Relaxed structures from a DFT study of these cases:
- bis(ethylcyclopentadienyl)ruthenium adsorbed on a full inhibitor layer of acetylacetone (enol) (bound by Hacac + OH* → C5H7O2* + H2O; 2.8 per nm²) on Cu2O(100) with 5.6 bridging OH per nm² (a model of copper's native oxide)
- the reaction Ru(EtCp)2 → C14H17Ru* + H* (by C-H scission, and then H2O leaves to the gas; Ru(EtCp)2 = bis(ethylcyclopentadienyl)ruthenium) at a full inhibitor layer of acetylacetone (enol) (bound by Hacac + OH* → C5H7O2* + H2O; 2.8 per nm²) on Cu2O(100) with 5.6 bridging OH per nm² (a model of copper's native oxide)
- the reaction [C5H7O2]* + Ru(EtCp)2 → EtCp* + [C5H7O2]Ru(EtCp)* (Ru(EtCp)2 = bis(ethylcyclopentadienyl)ruthenium) at a full inhibitor layer of acetylacetone (enol) (bound by Hacac + OH* → C5H7O2* + H2O; 2.8 per nm²) on Cu2O(100) with 5.6 bridging OH per nm² (a model of copper's native oxide)
- bis(ethylcyclopentadienyl)ruthenium adsorbed on a full inhibitor layer of acetylacetone (enol) (bound by Hacac + OH* → C5H7O2* + H2O; 2.8 per nm²), less one molecule per cell, on Cu2O(100) with 5.6 bridging OH per nm² (a model of copper's native oxide)
- the reaction Ru(EtCp)2 → C14H17Ru* + H* (by C-H scission, and then H2O leaves to the gas; Ru(EtCp)2 = bis(ethylcyclopentadienyl)ruthenium) at a full inhibitor layer of acetylacetone (enol) (bound by Hacac + OH* → C5H7O2* + H2O; 2.8 per nm²), less one molecule per cell, on Cu2O(100) with 5.6 bridging OH per nm² (a model of copper's native oxide)

They can include metastable forms and reference structures, such as a clean host or a free molecule. Learned potentials proposed many of the starting structures, and made any amorphous part.

A slab (C29Cu64H52O43Ru), relaxed in r2SCAN+rVV10 with the first 56 atoms held:
189
Lattice="11.9648 0 0 0 11.9648 0 0 0 30" pbc="T T F"
H 2.984 0.804 6.008
H 8.967 0.816 6.012
H 5.975 3.802 6.002
H 11.955 3.81 6.005
H 2.991 6.791 6.003
H 8.97 6.787 6
H 5.982 9.79 6.003
H 11.963 9.783 6.015
O 5.976 2.989 6.521
O 11.957 2.994 6.521
O 2.989 5.976 6.522
O 8.971 5.975 6.521
O 5.98 8.975 6.521
O 11.962 8.967 6.53
O 2.984 11.954 6.526
O 8.966 11.963 6.525
Cu 1.565 0.014 7.71
Cu 4.402 0.014 7.711
Cu 7.549 0.019 7.712
Cu 10.384 0.017 7.71
Cu 1.411 3.013 7.706
Cu 4.558 3.011 7.706
Cu 7.394 3.013 7.707
Cu 10.54 3.014 7.707
Cu 1.57 6.001 7.707
Cu 4.406 5.999 7.709
Cu 7.552 5.999 7.706
Cu 10.388 6.001 7.708
Cu 1.416 8.988 7.714
Cu 4.563 8.997 7.707
Cu 7.397 8.995 7.708
Cu 10.542 8.988 7.713
O 5.975 0.001 8.656
O 2.984 2.989 8.651
O 8.967 2.991 8.653
O 5.98 5.982 8.652
O 11.962 5.983 8.652
O 2.992 8.972 8.655
O 8.968 8.971 8.656
O 11.957 11.963 8.655
Cu 2.983 1.487 9.713
Cu 5.978 1.505 9.71
Cu 8.969 1.488 9.714
Cu 11.959 1.503 9.708
Cu 2.985 4.491 9.708
Cu 5.98 4.481 9.716
Cu 8.97 4.493 9.71
Cu 11.96 4.482 9.714
Cu 2.989 7.469 9.715
Cu 5.978 7.486 9.708
Cu 8.969 7.469 9.718
Cu 11.961 7.485 9.71
Cu 2.986 10.476 9.71
Cu 5.977 10.463 9.717
Cu 8.969 10.476 9.71
Cu 11.958 10.46 9.715
O 8.996 0.001 10.792
O 0.011 2.987 10.79
O 5.983 2.993 10.777
O 3.004 5.974 10.804
O 8.907 5.979 10.794
O -0.001 8.969 10.786
O 5.889 8.971 10.793
O 3.077 11.96 10.782
Cu 4.477 3.006 11.824
Cu 7.495 2.993 11.818
Cu 10.428 5.915 11.83
Cu 7.401 9.026 11.847
Cu 10.427 8.974 11.799
Cu 1.583 11.93 11.834
Cu 10.484 0.035 11.87
Cu 1.479 2.98 11.89
Cu 10.509 2.99 11.892
Cu 1.52 5.915 11.89
Cu 4.449 6.09 11.942
Cu 7.421 6.097 11.887
Cu 1.471 8.894 11.888
Cu 4.41 8.898 11.912
Cu 4.572 11.9 11.856
Cu 7.553 11.936 11.923
O 3 2.971 12.912
O 8.978 2.992 12.888
O 11.94 5.813 12.874
O 8.932 9.079 12.871
O 0.072 11.956 12.862
O 5.952 6.32 12.975
O 2.921 8.783 13.011
O 6.047 11.832 12.956
Cu 5.944 1.525 13.711
Cu 5.864 4.639 13.747
Cu 11.807 7.438 13.724
Cu 5.813 10.124 13.718
Cu 3.122 1.369 13.802
Cu 0.175 1.531 13.845
Cu 3.03 4.59 13.808
Cu 8.922 4.608 13.768
Cu 8.948 7.505 13.821
Cu 3.046 10.415 13.845
Cu 11.923 10.358 13.752
Cu 9.265 10.609 13.846
Cu 9.101 1.476 13.954
Cu 11.962 4.348 14.022
Cu 2.596 7.324 14.114
Cu 6.168 7.815 14.106
O 5.882 3.056 14.712
O 11.635 8.902 14.829
O 8.918 6.046 14.96
O 3.148 11.888 14.961
O 9.371 0.014 15.136
O 0.203 2.845 15.168
H 6.707 3.088 15.233
O 2.758 5.804 15.235
H 9.786 5.984 15.421
H 3.989 11.84 15.435
H 0.383 8.794 15.496
C 5.882 9.131 15.48
O 8.405 2.621 15.748
H 7.375 5.785 15.678
H 7.49 10.683 15.828
O 11.328 5.421 15.892
O 6.44 5.629 15.946
H 3.921 8.209 16.023
C 6.535 10.269 16.117
H 3.042 3.428 16.201
C 4.657 8.966 16.231
H 6.155 6.493 16.29
O 1.698 8.201 16.332
C 9.631 0.018 16.418
H 5.372 1.508 16.437
H 0.278 0.603 16.511
H 1.899 1.23 16.454
C 0.381 2.722 16.454
H 4.589 4.21 16.451
C 2.927 5.53 16.5
H 11.163 10.508 16.492
H 9.551 9.875 16.679
C 3.546 4.206 16.786
C 0.914 1.403 16.899
C 8.765 2.321 16.908
C 10.196 10.715 16.958
C 11.551 5.009 17.057
C 9.403 1.095 17.25
C 4.539 9.981 17.224
C 5.708 10.804 17.162
C 0.117 3.73 17.36
C 1.965 7.651 17.421
C 5.146 1.267 17.479
C 2.579 6.378 17.536
H 8.328 6.697 17.484
H 4.073 1.072 17.555
H 8.125 4.233 17.622
Ru 6.28 8.77 17.692
H 3.494 3.952 17.844
H 7.023 0.302 17.947
H 11.208 6.95 17.879
H 3.701 10.133 17.889
C 5.955 0.069 17.975
H 0.975 1.329 17.984
C 8.463 3.281 18.029
H 10.307 10.756 18.041
H 5.363 2.16 18.07
C 11.178 5.91 18.205
C 7.733 7.211 18.223
H 9.683 0.963 18.287
H 0.313 3.507 18.401
H 5.897 5.935 18.394
H 10.154 5.687 18.518
H 2.784 6.016 18.536
H 1.04 9.257 18.502
H 7.666 2.868 18.656
H 9.338 3.42 18.667
C 6.439 6.82 18.691
C 1.664 8.388 18.707
H 9.01 8.97 18.749
C 8.086 8.427 18.876
H 5.697 11.838 19.019
H 11.827 5.761 19.068
H 2.605 8.724 19.153
H 1.178 7.743 19.44
C 6.001 7.802 19.627
C 7.018 8.804 19.752
H 5.058 7.788 20.152
H 7.422 10.847 20.157
H 4.91 10.413 20.514
C 7.029 9.973 20.686
C 5.666 10.287 21.293
H 7.739 9.766 21.497
H 5.336 9.479 21.948
H 5.701 11.201 21.887

A slab (C15Cu64H34O43), relaxed in r2SCAN+rVV10 with the first 56 atoms held:
156
Lattice="11.9648 0 0 0 11.9648 0 0 0 27.5" pbc="T T F"
H 2.984 0.804 6.008
H 8.967 0.816 6.012
H 5.975 3.802 6.002
H 11.955 3.81 6.005
H 2.991 6.791 6.003
H 8.97 6.787 6
H 5.982 9.79 6.003
H 11.963 9.783 6.015
O 5.976 2.989 6.521
O 11.957 2.994 6.521
O 2.989 5.976 6.522
O 8.971 5.975 6.521
O 5.98 8.975 6.521
O 11.962 8.967 6.53
O 2.984 11.954 6.526
O 8.966 11.963 6.525
Cu 1.565 0.014 7.71
Cu 4.402 0.014 7.711
Cu 7.549 0.019 7.711
Cu 10.384 0.017 7.71
Cu 1.411 3.013 7.706
Cu 4.558 3.011 7.706
Cu 7.394 3.013 7.707
Cu 10.54 3.014 7.707
Cu 1.57 6.001 7.706
Cu 4.406 5.999 7.708
Cu 7.552 5.999 7.706
Cu 10.388 6.001 7.708
Cu 1.416 8.988 7.714
Cu 4.563 8.997 7.706
Cu 7.397 8.995 7.708
Cu 10.542 8.988 7.713
O 5.975 0.001 8.656
O 2.984 2.989 8.651
O 8.967 2.991 8.653
O 5.98 5.982 8.652
O 11.962 5.983 8.652
O 2.992 8.972 8.655
O 8.968 8.971 8.656
O 11.957 11.963 8.655
Cu 2.983 1.487 9.713
Cu 5.978 1.505 9.71
Cu 8.969 1.488 9.714
Cu 11.959 1.503 9.708
Cu 2.985 4.491 9.708
Cu 5.98 4.481 9.716
Cu 8.97 4.493 9.71
Cu 11.96 4.482 9.714
Cu 2.989 7.469 9.715
Cu 5.978 7.486 9.708
Cu 8.969 7.469 9.718
Cu 11.961 7.485 9.71
Cu 2.986 10.476 9.71
Cu 5.977 10.463 9.717
Cu 8.969 10.476 9.71
Cu 11.958 10.46 9.715
O 8.927 0 10.792
O 5.979 2.99 10.795
O 11.941 2.986 10.79
O 2.986 5.974 10.794
O 8.98 5.976 10.795
O 0.072 8.971 10.784
O 5.94 8.975 10.792
O 3.024 11.963 10.783
Cu 4.469 3.026 11.848
Cu 4.493 6.021 11.839
Cu 10.529 8.929 11.825
Cu 7.47 8.961 11.804
Cu 1.515 11.906 11.823
Cu 7.488 0.008 11.935
Cu 1.443 3.026 11.891
Cu 7.488 2.993 11.853
Cu 10.485 2.993 11.913
Cu 1.493 5.953 11.862
Cu 7.483 6.019 11.871
Cu 10.488 5.962 11.863
Cu 1.513 8.85 11.928
Cu 4.474 8.903 11.901
Cu 4.506 11.934 11.871
Cu 10.416 11.938 11.862
O 8.994 8.944 12.825
O 11.961 11.862 12.849
O 8.968 2.976 12.938
O 2.966 3.077 12.91
O 0.018 5.96 12.94
O 5.969 6.127 12.923
O 3.007 8.779 12.993
O 5.972 11.947 12.981
Cu 0.042 1.509 13.728
Cu 3.105 4.747 13.723
Cu 3.016 1.445 13.758
Cu 5.968 1.604 13.841
Cu 6.002 4.52 13.809
Cu 8.996 4.583 13.849
Cu 9.039 7.406 13.83
Cu 0.068 10.313 13.835
Cu 2.974 10.466 13.776
Cu 9.087 10.507 13.779
Cu 11.943 7.553 13.87
Cu 6.229 7.655 13.919
Cu 6.236 10.41 13.943
Cu 9.038 1.439 13.995
Cu 11.919 4.424 14.004
Cu 3.605 8.158 14.647
O 3.022 11.952 14.905
O 6.034 3.075 14.957
O 9.048 6.012 15.027
O 0.041 2.836 15.054
O 3.251 6.01 15.134
O 0.078 8.956 15.096
O 6.553 9.032 15.13
O 9.165 11.847 15.086
H 6.929 3.056 15.355
H 9.932 5.982 15.438
H 3.872 11.924 15.364
H 0.956 8.918 15.5
O 8.582 2.548 15.831
H 5.821 9.002 15.772
H 2.426 3.689 15.896
O 11.644 5.502 15.904
H 4.175 3.581 16.125
H 11.608 0.534 16.21
C 0.066 2.613 16.339
C 3.396 5.536 16.323
H 1.344 0.919 16.378
O 4.143 8.434 16.436
H 8.445 9.637 16.386
H 10.194 9.843 16.41
C 9.08 11.656 16.376
C 3.259 4.058 16.499
C 0.342 1.2 16.726
C 9.255 10.242 16.813
C 8.602 2.068 16.993
C 11.69 4.984 17.048
C 8.857 0.706 17.29
C 11.869 3.6 17.294
C 3.734 6.314 17.436
C 4.129 7.654 17.444
H 3.11 3.778 17.542
H 0.263 1.043 17.8
H 9.247 10.147 17.897
H 8.822 3.946 17.965
C 8.283 3.011 18.123
H 7.215 3.246 18.084
H 10.687 6.555 18.078
C 11.562 5.917 18.224
H 0.471 6.574 18.236
H 8.841 0.415 18.331
H 11.913 3.279 18.326
H 3.794 5.787 18.379
H 5.695 8.488 18.614
C 4.63 8.267 18.722
H 4.122 9.218 18.892
H 8.516 2.599 19.104
H 11.49 5.398 19.178
H 4.491 7.616 19.583

A slab (C15Cu64H34O43), relaxed in r2SCAN+rVV10 with the first 56 atoms held:
156
Lattice="11.9648 0 0 0 11.9648 0 0 0 27.5" pbc="T T F"
H 2.984 0.804 6.008
H 8.967 0.816 6.012
H 5.975 3.802 6.002
H 11.955 3.81 6.005
H 2.991 6.791 6.003
H 8.97 6.787 6
H 5.982 9.79 6.003
H 11.963 9.783 6.015
O 5.976 2.989 6.521
O 11.957 2.994 6.521
O 2.989 5.976 6.522
O 8.971 5.975 6.521
O 5.98 8.975 6.521
O 11.962 8.967 6.53
O 2.984 11.954 6.526
O 8.966 11.963 6.525
Cu 1.565 0.014 7.71
Cu 4.402 0.014 7.711
Cu 7.549 0.019 7.711
Cu 10.384 0.017 7.71
Cu 1.411 3.013 7.706
Cu 4.558 3.011 7.706
Cu 7.394 3.013 7.707
Cu 10.54 3.014 7.707
Cu 1.57 6.001 7.706
Cu 4.406 5.999 7.708
Cu 7.552 5.999 7.706
Cu 10.388 6.001 7.708
Cu 1.416 8.988 7.714
Cu 4.563 8.997 7.706
Cu 7.397 8.995 7.708
Cu 10.542 8.988 7.713
O 5.975 0.001 8.656
O 2.984 2.989 8.651
O 8.967 2.991 8.653
O 5.98 5.982 8.652
O 11.962 5.983 8.652
O 2.992 8.972 8.655
O 8.968 8.971 8.656
O 11.957 11.963 8.655
Cu 2.983 1.487 9.713
Cu 5.978 1.505 9.71
Cu 8.969 1.488 9.714
Cu 11.959 1.503 9.708
Cu 2.985 4.491 9.708
Cu 5.98 4.481 9.716
Cu 8.97 4.493 9.71
Cu 11.96 4.482 9.714
Cu 2.989 7.469 9.715
Cu 5.978 7.486 9.708
Cu 8.969 7.469 9.718
Cu 11.961 7.485 9.71
Cu 2.986 10.476 9.71
Cu 5.977 10.463 9.717
Cu 8.969 10.476 9.71
Cu 11.958 10.46 9.715
O 8.926 0 10.791
O 5.987 2.99 10.795
O 11.942 2.986 10.79
O 2.981 5.974 10.794
O 8.974 5.976 10.794
O 0.084 8.971 10.784
O 5.933 8.975 10.792
O 3.025 11.963 10.783
Cu 4.477 3.028 11.847
Cu 4.486 6.015 11.843
Cu 10.537 8.93 11.819
Cu 7.469 8.959 11.797
Cu 1.515 11.904 11.822
Cu 7.487 0.006 11.935
Cu 1.447 3.026 11.888
Cu 7.496 2.989 11.854
Cu 10.488 2.991 11.914
Cu 1.487 5.952 11.86
Cu 7.477 6.015 11.871
Cu 10.482 5.959 11.86
Cu 1.518 8.842 11.937
Cu 4.472 8.896 11.908
Cu 4.507 11.933 11.87
Cu 10.416 11.935 11.86
O 8.997 8.944 12.812
O 11.961 11.855 12.847
O 8.974 2.969 12.943
O 2.972 3.078 12.905
O 0.011 5.956 12.938
O 5.963 6.118 12.925
O 3.009 8.758 13.007
O 5.971 11.944 12.982
Cu 0.062 1.505 13.723
Cu 3.075 4.749 13.721
Cu 3.014 1.446 13.751
Cu 5.982 1.601 13.842
Cu 6.021 4.513 13.812
Cu 8.992 4.58 13.847
Cu 9.039 7.407 13.819
Cu 0.076 10.306 13.833
Cu 2.975 10.453 13.774
Cu 9.096 10.503 13.774
Cu 11.943 7.549 13.87
Cu 6.24 7.649 13.914
Cu 6.249 10.406 13.938
Cu 9.046 1.428 13.996
Cu 11.93 4.42 14.001
Cu 3.622 8.153 14.66
O 3.026 11.948 14.892
O 0.071 2.832 15.05
O 6.061 3.069 14.96
O 9.044 6.015 15.018
O 3.235 6.002 15.14
O 0.09 8.95 15.096
O 6.576 9.028 15.122
O 9.181 11.838 15.087
H 3.878 11.922 15.349
H 6.957 3.049 15.354
H 9.928 5.987 15.429
H 0.973 8.911 15.491
O 8.612 2.54 15.839
H 5.849 8.997 15.769
H 2.414 3.678 15.901
O 11.637 5.492 15.903
H 4.169 3.549 16.086
H 11.611 0.526 16.202
C 0.072 2.605 16.334
C 3.417 5.512 16.317
H 1.347 0.909 16.378
O 4.19 8.403 16.44
H 8.454 9.622 16.377
H 10.203 9.829 16.41
C 9.09 11.642 16.375
C 3.268 4.034 16.485
C 0.344 1.191 16.721
C 9.262 10.227 16.809
C 8.612 2.053 16.998
C 11.651 4.968 17.045
C 8.862 0.689 17.292
C 11.85 3.587 17.29
C 3.806 6.271 17.427
C 4.214 7.607 17.435
H 3.143 3.747 17.529
H 0.259 1.033 17.795
H 9.249 10.129 17.894
H 8.82 3.921 17.991
C 8.272 2.988 18.128
H 7.206 3.23 18.066
H 10.506 6.433 18.079
C 11.445 5.891 18.219
H 0.279 6.636 18.221
H 8.837 0.394 18.332
H 11.871 3.261 18.321
H 3.9 5.732 18.36
H 5.842 8.412 18.536
C 4.782 8.194 18.697
H 4.288 9.143 18.912
H 8.481 2.567 19.11
H 11.429 5.371 19.176
H 4.686 7.525 19.55

A slab (C29Cu64H52O43Ru), relaxed in r2SCAN+rVV10 with the first 56 atoms held:
189
Lattice="11.9648 0 0 0 11.9648 0 0 0 30" pbc="T T F"
H 2.984 0.804 6.008
H 8.967 0.816 6.012
H 5.975 3.802 6.002
H 11.955 3.81 6.005
H 2.991 6.791 6.003
H 8.97 6.787 6
H 5.982 9.79 6.003
H 11.963 9.783 6.015
O 5.976 2.989 6.521
O 11.957 2.994 6.521
O 2.989 5.976 6.522
O 8.971 5.975 6.521
O 5.98 8.975 6.521
O 11.962 8.967 6.53
O 2.984 11.954 6.526
O 8.966 11.963 6.525
Cu 1.565 0.014 7.71
Cu 4.402 0.014 7.711
Cu 7.549 0.019 7.712
Cu 10.384 0.017 7.71
Cu 1.411 3.013 7.706
Cu 4.558 3.011 7.706
Cu 7.394 3.013 7.707
Cu 10.54 3.014 7.707
Cu 1.57 6.001 7.707
Cu 4.406 5.999 7.709
Cu 7.552 5.999 7.706
Cu 10.388 6.001 7.708
Cu 1.416 8.988 7.714
Cu 4.563 8.997 7.707
Cu 7.397 8.995 7.708
Cu 10.542 8.988 7.713
O 5.975 0.001 8.656
O 2.984 2.989 8.651
O 8.967 2.991 8.653
O 5.98 5.982 8.652
O 11.962 5.983 8.652
O 2.992 8.972 8.655
O 8.968 8.971 8.656
O 11.957 11.963 8.655
Cu 2.983 1.487 9.713
Cu 5.978 1.505 9.71
Cu 8.969 1.488 9.714
Cu 11.959 1.503 9.708
Cu 2.985 4.491 9.708
Cu 5.98 4.481 9.716
Cu 8.97 4.493 9.71
Cu 11.96 4.482 9.714
Cu 2.989 7.469 9.715
Cu 5.978 7.486 9.708
Cu 8.969 7.469 9.718
Cu 11.961 7.485 9.71
Cu 2.986 10.476 9.71
Cu 5.977 10.463 9.717
Cu 8.969 10.476 9.71
Cu 11.958 10.46 9.715
O 8.947 0.002 10.795
O 5.965 2.99 10.8
O 11.938 2.988 10.8
O 2.977 5.975 10.785
O 8.954 5.974 10.786
O 0.184 8.97 10.777
O 5.908 8.975 10.79
O 2.972 11.959 10.784
Cu 7.504 8.998 11.707
Cu 1.474 5.95 11.829
Cu 4.468 5.981 11.848
Cu 7.448 5.97 11.848
Cu 10.47 5.956 11.833
Cu 10.609 8.958 11.766
Cu 1.473 11.934 11.835
Cu 7.475 0.043 11.902
Cu 10.43 0 11.88
Cu 1.436 2.987 11.917
Cu 4.451 2.993 11.857
Cu 7.47 2.97 11.872
Cu 10.473 2.982 11.922
Cu 4.448 11.947 11.866
Cu 1.574 8.82 11.992
Cu 4.484 8.883 11.962
O 9.046 8.998 12.71
O 5.936 0.022 12.929
O 2.961 3.004 12.942
O 0.001 5.953 12.901
O 5.948 6.063 12.92
O 11.956 11.91 12.907
O 8.955 2.934 12.957
O 3.046 8.703 13.103
Cu 2.922 4.759 13.623
Cu 9.036 7.441 13.704
Cu 6.395 7.676 13.721
Cu 2.886 1.391 13.827
Cu 11.95 1.548 13.814
Cu 5.957 4.474 13.834
Cu 8.927 4.569 13.82
Cu 11.861 7.549 13.822
Cu 0.026 10.324 13.845
Cu 6.355 10.453 13.826
Cu 9.158 10.511 13.756
Cu 5.888 1.601 13.856
Cu 2.879 10.356 13.89
Cu 9.029 1.402 14.031
Cu 11.835 4.443 13.987
Cu 3.912 7.99 14.592
O 8.958 6.057 14.931
O 6.908 9.067 14.891
O 2.658 11.878 14.914
O 5.928 3.045 15.001
O 11.854 2.911 15.112
O 3.127 5.951 15.113
O 11.881 8.933 15.064
O 9.233 11.808 15.117
H 9.842 6.041 15.346
H 6.825 3.015 15.395
H 0.725 8.845 15.584
H 6.262 8.907 15.608
H 3.173 11.824 15.732
H 3.661 3.161 15.84
O 11.527 5.633 15.838
O 8.463 2.465 15.862
H 2.015 3.833 15.896
C 3.58 5.261 16.108
H 11.534 0.649 16.23
O 4.956 7.881 16.178
C 3.01 3.895 16.333
C 11.772 2.758 16.403
H 8.551 9.534 16.354
H 5.49 11.195 16.385
C 9.061 11.586 16.393
H 10.273 9.838 16.478
H 1.199 10.807 16.682
H 1.133 1.172 16.843
H 7.439 6.746 16.792
C 9.295 10.182 16.833
C 0.055 1.374 16.89
C 4.623 5.667 16.939
C 5.334 6.863 16.851
H 2.741 8.597 16.852
H 4.045 1.414 17.043
C 8.358 1.94 17.001
C 11.393 5.157 16.994
C 8.687 0.598 17.3
C 11.539 3.783 17.304
H 2.968 3.654 17.398
C 5.239 11.515 17.389
C 6.663 6.973 17.538
C 1.559 10.357 17.596
C 4.466 0.701 17.738
H 4.977 4.933 17.651
C 2.367 9.181 17.684
H 6.746 3.017 17.841
H 11.67 1.234 17.91
H 9.996 6.459 17.913
H 6.832 7.99 17.895
H 9.232 10.082 17.916
H 11.662 7.005 18.03
C 7.79 2.804 18.095
H 8.324 3.757 18.111
C 11.023 6.121 18.091
H 8.564 0.275 18.324
H 11.463 3.495 18.345
H 6.759 6.265 18.361
Ru 3.47 10.875 18.526
H 2.188 6.228 18.618
C 5.65 10.882 18.6
H 6.252 9.99 18.675
C 1.327 10.829 18.926
H 4.267 7.543 19.034
H 7.821 2.332 19.076
H 11.084 5.683 19.087
C 2.648 8.923 19.065
C 4.379 0.78 19.166
H 0.753 11.699 19.205
H 2.867 2.255 19.413
H 5.041 3.497 19.483
C 2.487 6.491 19.635
C 3.37 7.741 19.626
C 5.13 11.642 19.692
C 1.995 9.946 19.825
C 3.713 1.846 19.976
H 3.021 5.637 20.057
H 1.581 6.656 20.222
C 4.672 2.972 20.367
H 3.705 7.975 20.641
H 5.263 11.42 20.742
H 3.294 1.394 20.879
H 5.537 2.575 20.901
H 2.016 10.03 20.903
H 4.18 3.702 21.013

A slab (C29Cu64H50O42Ru), relaxed in r2SCAN+rVV10 with the first 56 atoms held:
186
Lattice="11.9648 0 0 0 11.9648 0 0 0 30" pbc="T T F"
H 2.984 0.804 6.008
H 8.967 0.816 6.012
H 5.975 3.802 6.002
H 11.955 3.81 6.005
H 2.991 6.791 6.003
H 8.97 6.787 6
H 5.982 9.79 6.003
H 11.963 9.783 6.015
O 5.976 2.989 6.521
O 11.957 2.994 6.521
O 2.989 5.976 6.522
O 8.971 5.975 6.521
O 5.98 8.975 6.521
O 11.962 8.967 6.53
O 2.984 11.954 6.526
O 8.966 11.963 6.525
Cu 1.565 0.014 7.71
Cu 4.402 0.014 7.711
Cu 7.549 0.019 7.712
Cu 10.384 0.017 7.71
Cu 1.411 3.013 7.706
Cu 4.558 3.011 7.706
Cu 7.394 3.013 7.707
Cu 10.54 3.014 7.707
Cu 1.57 6.001 7.707
Cu 4.406 5.999 7.709
Cu 7.552 5.999 7.706
Cu 10.388 6.001 7.708
Cu 1.416 8.988 7.714
Cu 4.563 8.997 7.707
Cu 7.397 8.995 7.708
Cu 10.542 8.988 7.713
O 5.975 0.001 8.656
O 2.984 2.989 8.651
O 8.967 2.991 8.653
O 5.98 5.982 8.652
O 11.962 5.983 8.652
O 2.992 8.972 8.655
O 8.968 8.971 8.656
O 11.957 11.963 8.655
Cu 2.983 1.487 9.713
Cu 5.978 1.505 9.71
Cu 8.969 1.488 9.714
Cu 11.959 1.503 9.708
Cu 2.985 4.491 9.708
Cu 5.98 4.481 9.716
Cu 8.97 4.493 9.71
Cu 11.96 4.482 9.714
Cu 2.989 7.469 9.715
Cu 5.978 7.486 9.708
Cu 8.969 7.469 9.718
Cu 11.961 7.485 9.71
Cu 2.986 10.476 9.71
Cu 5.977 10.463 9.717
Cu 8.969 10.476 9.71
Cu 11.958 10.46 9.715
O 8.967 -0.001 10.794
O 0.022 2.988 10.787
O 5.973 2.997 10.782
O 3.038 5.973 10.811
O 8.895 5.979 10.793
O 5.87 8.97 10.784
O 11.963 8.968 10.782
O 3.113 11.961 10.779
Cu 10.474 0.022 11.85
Cu 7.487 2.956 11.817
Cu 10.438 5.899 11.805
Cu 7.388 9.043 11.828
Cu 10.419 8.993 11.784
Cu 1.611 11.923 11.818
Cu 4.596 0.01 11.871
Cu 7.529 0.027 11.938
Cu 1.491 2.974 11.885
Cu 4.486 2.995 11.852
Cu 10.511 2.961 11.878
Cu 1.541 5.916 11.886
Cu 7.412 6.093 11.897
Cu 1.469 8.896 11.885
Cu 4.384 8.895 11.895
Cu 4.471 6.077 11.973
O 8.919 9.116 12.847
O 0.081 11.941 12.814
O 8.977 2.901 12.871
O 3.002 2.955 12.926
O 11.95 5.812 12.856
O 6.044 0.024 13.007
O 5.965 6.273 13.04
O 2.911 8.803 13.017
Cu 5.802 10.205 13.598
Cu 8.945 4.532 13.72
Cu 11.797 7.443 13.698
Cu 11.921 10.357 13.726
Cu 3.15 1.369 13.841
Cu 0.165 1.508 13.806
Cu 5.95 1.667 13.818
Cu 2.975 4.564 13.822
Cu 5.992 4.622 13.834
Cu 8.968 7.518 13.754
Cu 3.059 10.435 13.857
Cu 9.268 10.603 13.872
Cu 9.178 1.426 13.982
Cu 0.011 4.348 14.012
Cu 6.161 7.878 14.025
Cu 2.57 7.326 14.1
O 8.991 6.016 14.807
O 11.621 8.91 14.812
O 6.023 3.143 14.932
O 3.216 11.891 14.999
O 0.204 2.816 15.131
O 2.742 5.798 15.225
O 9.443 11.944 15.181
H 6.921 3.101 15.326
H 9.844 5.959 15.282
C 5.837 9.252 15.332
H 4.082 11.831 15.426
H 0.385 8.804 15.462
O 8.553 2.607 15.745
H 7.5 10.708 15.778
O 11.395 5.402 15.907
H 3.904 8.265 15.877
C 4.67 8.975 16.142
C 6.58 10.243 16.099
H 6.969 5.792 16.232
O 1.706 8.204 16.244
H 2.961 3.425 16.257
H 0.259 0.527 16.37
C 0.352 2.653 16.418
H 4.529 4.171 16.43
H 10.801 10.143 16.42
H 1.876 1.166 16.469
C 2.89 5.537 16.494
C 9.639 11.933 16.472
C 0.856 1.314 16.84
H 5.646 1.348 16.79
C 3.498 4.209 16.801
C 8.873 2.307 16.923
H 9.073 7.31 16.909
C 11.589 4.953 17.061
C 7.057 6.368 17.141
H 9.184 9.957 17.075
C 10.055 10.628 17.054
C 9.444 1.064 17.292
C 0.1 3.646 17.343
Ru 6.408 8.435 17.311
C 4.687 9.777 17.316
C 5.865 10.587 17.29
C 1.959 7.69 17.355
C 2.537 6.405 17.511
C 8.182 7.175 17.502
H 8.692 4.313 17.61
H 4.271 0.794 17.753
C 5.343 1.007 17.785
H 0.834 1.192 17.922
H 3.479 3.983 17.867
H 11.263 6.878 17.91
C 8.566 3.305 18.002
H 3.935 9.804 18.091
H 10.423 10.749 18.072
H 7.201 0.003 18.213
C 11.26 5.839 18.234
H 5.128 6.003 18.213
C 6.098 6.474 18.191
C 6.134 11.731 18.213
H 9.686 0.924 18.338
H 7.511 3.206 18.28
H 1.546 9.535 18.35
H 0.264 3.391 18.382
H 5.497 1.835 18.482
H 2.723 6.063 18.521
H 10.254 5.606 18.596
C 1.643 8.481 18.605
C 7.937 7.762 18.782
H 9.171 3.158 18.897
H 0.697 8.143 19.035
H 9.81 8.726 18.99
H 11.957 5.694 19.06
C 6.63 7.344 19.192
H 5.863 11.452 19.236
H 2.412 8.345 19.367
H 8.14 10.49 19.533
C 8.945 8.491 19.614
H 6.142 7.612 20.117
C 8.432 9.758 20.285
H 9.311 7.796 20.382
H 7.555 9.553 20.903
H 9.197 10.2 20.927
